Relaxed surfaces of ZrBi2O4Cl2 (I4/mmm)

Miller indices refer to the conventional cell with roughly a = 3.8 Å, c = 20.3 Å. A slab's termination, or an adsorbate's site, needn't be the most stable one. Unless it was free, the lattice is the bulk crystal's, which may come from another functional.

A (001) slab (4 Bi, 4 Cl, 8 O and 2 Zr atoms), relaxed in r2SCAN+rVV10:
18
Lattice="3.7535 0 0 0 3.7535 0 0 0 33.3359" pbc="T T F"
Cl 0 0 7.525
Bi 1.877 1.877 8.972
O 1.877 0 10.277
O 0 1.877 10.277
Zr 0 0 11.52
O 1.877 0 12.762
O 0 1.877 12.762
Bi 1.877 1.877 14.068
Cl 0 0 15.486
Cl 1.877 1.877 17.85
Bi 0 0 19.268
O 1.877 0 20.574
O 0 1.877 20.574
Zr 1.877 1.877 21.816
O 1.877 0 23.059
O 0 1.877 23.059
Bi 0 0 24.364
Cl 1.877 1.877 25.811

A (001) slab (6 Bi, 6 Cl, 12 O and 3 Zr atoms), relaxed in r2SCAN+rVV10 with the first 9 atoms held:
27
Lattice="3.7535 0 0 0 3.7535 0 0 0 43.6755" pbc="T T F"
Cl 1.877 1.877 17.84
Bi 0 0 19.267
O 1.877 0 20.594
O 0 1.877 20.594
Zr 1.877 1.877 21.838
O 1.877 0 23.082
O 0 1.877 23.082
Bi 0 0 24.409
Cl 1.877 1.877 25.836
Cl 0 0 7.525
Bi 1.877 1.877 8.972
O 1.877 0 10.277
O 0 1.877 10.277
Zr 0 0 11.52
O 1.877 0 12.762
O 0 1.877 12.762
Bi 1.877 1.877 14.068
Cl 0 0 15.486
Cl 0 0 28.189
Bi 1.877 1.877 29.607
O 1.877 0 30.913
O 0 1.877 30.913
Zr 0 0 32.156
O 1.877 0 33.399
O 0 1.877 33.399
Bi 1.877 1.877 34.704
Cl 0 0 36.15
